Relaxed structures: P6222 NbGe2(10-11) on P63/mmc Ru(10-11)

1 cell of NbGe2(10-11) on 3 of Ru(10-11), with [1-210] along [2-1-1-3]; the film is strained by +2.8% and −3.5% in the plane and +0.6% along its normal. The learned potential PET-MAD placed the film on the substrate, for up to three pairs of terminations. DFT then relaxed up to 6 Å on each side of the interface, with the rest of the substrate held and the rest of the film rigid, and the same atoms of each slab alone.

The interface (24 Ge, 12 Nb and 36 Ru atoms), relaxed in r2SCAN+rVV10:
72
Lattice="1.3496 4.8653 0 -8.0975 0 0 0 0 40.32" pbc="T T F"
Ru -5.4 4.692 7.216
Ru -2.7 4.692 7.216
Ru -0.001 4.692 7.216
Ru -6.748 2.472 7.5
Ru -4.049 2.472 7.5
Ru -1.35 2.472 7.5
Ru -5.4 0.918 9.172
Ru -2.701 0.918 9.172
Ru -0.002 0.918 9.172
Ru -5.399 3.544 9.476
Ru -2.7 3.544 9.476
Ru 0 3.544 9.476
Ru -6.749 2.057 11.225
Ru -4.049 2.057 11.225
Ru -1.35 2.057 11.225
Ru -6.748 4.677 11.562
Ru -4.049 4.677 11.562
Ru -1.35 4.677 11.562
Ru -5.399 3.197 13.262
Ru -2.692 3.193 13.269
Ru -0.004 3.19 13.273
Ru -6.754 0.935 13.59
Ru -4.044 0.937 13.588
Ru -1.351 0.931 13.591
Ru -6.745 4.347 15.332
Ru -4.04 4.326 15.301
Ru -1.357 4.337 15.334
Ru -5.381 2.073 15.648
Ru -2.703 2.071 15.666
Ru -0.003 2.091 15.653
Ru -6.707 0.548 17.297
Ru -4.083 0.535 17.338
Ru -1.366 0.54 17.379
Ru -6.718 3.213 17.629
Ru -4.04 3.191 17.647
Ru -1.388 3.23 17.731
Ge 0.068 1.683 19.012
Ge -2.968 1.509 19.261
Ge -5.382 4.031 19.602
Nb 0.06 4.286 19.999
Nb -2.852 4.044 20.344
Ge -1.311 2.079 21.249
Nb -6.849 1.349 21.269
Ge -4.371 1.913 21.603
Ge -6.847 3.98 22.342
Ge -1.298 4.822 22.383
Ge -4.397 4.528 22.973
Ge -0.182 1.73 23.581
Nb -2.695 2.587 23.603
Nb -5.781 2.308 24.165
Ge -4.044 0.384 24.821
Nb -0.201 4.418 24.786
Ge -7.168 0.109 25.37
Ge -1.587 2.254 26.023
Ge -4.057 3.081 26.015
Ge -7.222 2.778 26.621
Nb -5.456 0.856 27.228
Ge -1.624 4.863 27.208
Nb -0.492 0.565 27.8
Nb -2.996 2.677 28.423
Ge -5.508 3.514 28.437
Ge -0.545 3.252 29.038
Ge -4.381 0.547 29.67
Ge -6.903 1.358 29.676
Ge -1.88 1.073 30.395
Ge -4.398 3.111 30.761
Nb -6.864 3.999 30.781
Nb -1.958 3.705 31.447
Nb -5.84 0.948 32.015
Ge -0.061 2.06 32.255
Ge -3.223 1.53 32.703
Ge -5.164 3.423 33.136

The strained slab of P6222 NbGe2(10-11) alone (24 Ge and 12 Nb atoms), relaxed in r2SCAN+rVV10:
36
Lattice="1.3496 4.8653 0 -8.0975 0 0 0 0 28" pbc="T T F"
Ge -0.549 1.801 6.837
Ge -3.169 1.356 7.281
Ge -5.489 3.756 7.813
Nb 0.079 4.235 7.971
Nb -2.995 4.016 8.566
Nb -6.906 1.327 9.17
Ge -1.347 2.07 9.2
Ge -4.424 1.841 9.58
Ge -6.892 3.954 10.331
Ge -1.276 4.826 10.353
Ge -4.449 4.523 10.945
Ge -0.203 1.711 11.554
Nb -2.722 2.578 11.557
Nb -5.812 2.29 12.155
Ge -4.068 0.363 12.799
Nb -0.225 4.398 12.763
Ge -7.192 0.088 13.347
Ge -1.612 2.233 14.001
Ge -4.082 3.061 13.993
Ge -7.247 2.757 14.599
Nb -5.48 0.836 15.206
Ge -1.648 4.842 15.185
Nb -0.517 0.544 15.777
Nb -3.021 2.657 16.401
Ge -5.533 3.494 16.415
Ge -0.569 3.231 17.016
Ge -4.405 0.527 17.648
Ge -6.928 1.337 17.653
Ge -1.905 1.053 18.372
Ge -4.422 3.091 18.738
Nb -6.889 3.978 18.758
Nb -1.983 3.685 19.424
Nb -5.865 0.928 19.992
Ge -0.086 2.039 20.232
Ge -3.248 1.509 20.681
Ge -5.189 3.402 21.113

The interface (24 Ge, 12 Nb and 36 Ru atoms), relaxed in r2SCAN+rVV10:
72
Lattice="1.3496 4.8653 0 -8.0975 0 0 0 0 40.32" pbc="T T F"
Ru -5.4 4.692 7.356
Ru -2.7 4.692 7.356
Ru -0.001 4.692 7.356
Ru -6.748 2.472 7.641
Ru -4.049 2.472 7.641
Ru -1.35 2.472 7.641
Ru -5.4 0.918 9.312
Ru -2.701 0.918 9.312
Ru -0.002 0.918 9.312
Ru -5.399 3.544 9.617
Ru -2.7 3.544 9.617
Ru 0 3.544 9.617
Ru -6.749 2.057 11.366
Ru -4.049 2.057 11.366
Ru -1.35 2.057 11.366
Ru -6.748 4.677 11.703
Ru -4.049 4.677 11.703
Ru -1.35 4.677 11.703
Ru -5.392 3.192 13.402
Ru -2.694 3.192 13.409
Ru -0.005 3.188 13.405
Ru -6.748 0.933 13.734
Ru -4.043 0.939 13.736
Ru -1.359 0.936 13.727
Ru -6.768 4.342 15.423
Ru -4.022 4.329 15.457
Ru -1.344 4.337 15.465
Ru -5.374 2.096 15.788
Ru -2.697 2.081 15.83
Ru -0.011 2.098 15.789
Ru -6.737 0.542 17.367
Ru -4.048 0.493 17.49
Ru -1.345 0.54 17.525
Ru -6.74 3.22 17.755
Ru -4.058 3.149 17.904
Ru -1.356 3.22 17.912
Ge 0.069 1.678 19.224
Ge -5.422 1.342 19.272
Ge -2.74 1.555 19.451
Ge -5.42 3.862 19.972
Nb 0.127 4.323 20.243
Nb -2.84 4.071 20.645
Nb -6.764 1.379 21.533
Ge -1.205 2.147 21.55
Ge -4.285 2.011 21.953
Ge -6.806 4.034 22.641
Ge -2.581 0.012 22.656
Ge -4.332 4.574 23.265
Ge -0.107 1.793 23.897
Nb -2.604 2.648 23.902
Nb -5.711 2.355 24.467
Ge -3.971 0.443 25.113
Nb -0.128 4.478 25.078
Ge -7.095 0.168 25.662
Ge -1.515 2.313 26.315
Ge -3.984 3.14 26.307
Ge -7.149 2.837 26.913
Ge -2.901 0.057 27.5
Nb -5.383 0.915 27.52
Nb -0.423 0.616 28.088
Nb -2.937 2.731 28.702
Ge -5.413 3.566 28.834
Ge -0.486 3.309 29.306
Ge -4.364 0.504 29.932
Ge -6.827 1.418 29.935
Ge -1.916 1.142 30.708
Nb -6.852 4.078 31.087
Ge -4.469 3.187 31.672
Nb -1.926 3.74 31.695
Nb -5.814 0.941 32.21
Ge -0.029 2.059 32.471
Ge -3.267 1.411 32.981

The strained slab of P6222 NbGe2(10-11) alone (24 Ge and 12 Nb atoms), relaxed in r2SCAN+rVV10:
36
Lattice="1.3496 4.8653 0 -8.0975 0 0 0 0 28" pbc="T T F"
Ge -5.891 0.662 6.996
Ge -0.031 1.911 7.013
Ge -2.939 1.46 7.584
Ge -5.46 3.504 8.202
Nb 0.249 4.447 8.28
Nb -2.931 4.125 8.809
Ge -1.178 2.224 9.389
Nb -6.779 1.418 9.548
Ge -4.268 1.912 9.935
Ge -2.526 0.045 10.648
Ge -6.793 4.066 10.664
Ge -4.339 4.582 11.26
Ge -0.123 1.807 11.857
Nb -2.606 2.675 11.89
Nb -5.72 2.37 12.473
Ge -3.98 0.458 13.119
Nb -0.137 4.493 13.083
Ge -7.104 0.183 13.667
Ge -1.524 2.328 14.32
Ge -3.993 3.156 14.313
Ge -7.158 2.852 14.919
Ge -2.91 0.072 15.505
Nb -5.392 0.93 15.525
Nb -0.432 0.631 16.093
Nb -2.946 2.747 16.707
Ge -5.422 3.581 16.839
Ge -0.495 3.324 17.311
Ge -4.373 0.52 17.937
Ge -6.835 1.433 17.941
Ge -1.925 1.157 18.713
Nb -6.861 4.093 19.092
Ge -4.478 3.202 19.677
Nb -1.935 3.755 19.7
Nb -5.823 0.956 20.215
Ge -0.038 2.074 20.476
Ge -3.276 1.426 20.986

The interface (24 Ge, 12 Nb and 36 Ru atoms), relaxed in r2SCAN+rVV10:
72
Lattice="1.3496 4.8653 0 -8.0975 0 0 0 0 40.32" pbc="T T F"
Ru -5.4 4.692 7.341
Ru -2.7 4.692 7.341
Ru -0.001 4.692 7.341
Ru -6.748 2.472 7.626
Ru -4.049 2.472 7.626
Ru -1.35 2.472 7.626
Ru -5.4 0.918 9.297
Ru -2.701 0.918 9.297
Ru -0.002 0.918 9.297
Ru -5.399 3.544 9.602
Ru -2.7 3.544 9.602
Ru 0 3.544 9.602
Ru -6.749 2.057 11.351
Ru -4.049 2.057 11.351
Ru -1.35 2.057 11.351
Ru -6.748 4.677 11.688
Ru -4.049 4.677 11.688
Ru -1.35 4.677 11.688
Ru -5.396 3.19 13.392
Ru -2.694 3.192 13.396
Ru 0 3.185 13.39
Ru -6.755 0.931 13.717
Ru -4.04 0.936 13.717
Ru -1.346 0.926 13.722
Ru -4.016 4.346 15.423
Ru -1.351 4.315 15.429
Ru -6.76 4.336 15.462
Ru -2.688 2.043 15.8
Ru -5.392 2.085 15.787
Ru -0.019 2.095 15.793
Ru -6.762 0.611 17.364
Ru -1.314 0.537 17.519
Ru -4.048 0.528 17.562
Ru -4.049 3.131 17.686
Ru -1.306 3.228 17.818
Ru -6.716 3.174 17.862
Ge -2.638 1.882 19.348
Ge -4.785 4.512 19.444
Nb -0.007 1.552 19.659
Nb -5.09 1.891 20.225
Ge -6.866 3.77 20.709
Nb -1.223 4.482 20.724
Ge -3.591 3.909 21.534
Ge -1.184 1.831 22.028
Ge -6.777 1.019 22.103
Ge -3.629 1.272 22.654
Ge 0.208 4.112 23.19
Nb -5.402 3.228 23.276
Nb -2.253 3.508 23.893
Ge -5.364 0.576 24.52
Nb 0.225 1.418 24.475
Ge -2.253 0.845 25.057
Ge -4.014 2.738 25.702
Ge -6.484 3.565 25.71
Ge -0.85 3.042 26.308
Nb -3.965 0.098 26.915
Ge -6.448 0.956 26.895
Nb -0.833 0.393 27.51
Nb -5.066 3.131 28.097
Ge -2.577 2.307 28.162
Ge 0.588 2.577 28.715
Ge -5.034 0.411 29.362
Ge -1.173 4.45 29.379
Ge -6.147 4.734 30.033
Nb -1.161 1.819 30.447
Ge -3.626 2.631 30.605
Nb -6.145 2.133 31.123
Nb -2.26 4.857 31.717
Ge 0.178 3.978 31.932
Ge -4.712 4.161 32.424
Ge -2.39 2.233 32.949
Ge 0.109 1.512 32.982

The strained slab of P6222 NbGe2(10-11) alone (24 Ge and 12 Nb atoms), relaxed in r2SCAN+rVV10:
36
Lattice="1.3496 4.8653 0 -8.0975 0 0 0 0 28" pbc="T T F"
Ge -4.925 4.566 7.042
Ge -2.528 2.155 7.629
Nb -0.045 1.513 7.797
Nb -5.032 1.839 8.361
Ge -6.813 3.764 8.478
Nb -1.145 4.539 8.959
Ge -3.655 4.034 9.275
Ge -6.776 1.028 10.118
Ge -1.139 1.885 10.122
Ge -3.59 1.334 10.701
Ge 0.302 4.157 11.211
Nb -5.33 3.247 11.271
Nb -2.21 3.567 11.9
Ge -5.313 0.612 12.522
Nb 0.294 1.462 12.528
Ge -2.196 0.891 13.08
Ge -3.957 2.783 13.725
Ge -6.427 3.611 13.733
Ge -0.792 3.087 14.331
Nb -3.908 0.143 14.938
Ge -6.391 1.002 14.918
Nb -0.776 0.439 15.533
Nb -5.008 3.177 16.12
Ge -2.52 2.353 16.185
Ge 0.646 2.623 16.739
Ge -4.977 0.457 17.385
Ge -1.115 4.496 17.402
Ge -6.09 4.78 18.056
Nb -1.104 1.865 18.47
Ge -3.569 2.677 18.628
Nb -6.088 2.179 19.147
Nb -3.552 0.037 19.74
Ge 0.235 4.024 19.955
Ge -4.655 4.207 20.447
Ge 0.166 1.557 21.005
Ge -2.333 2.278 20.972
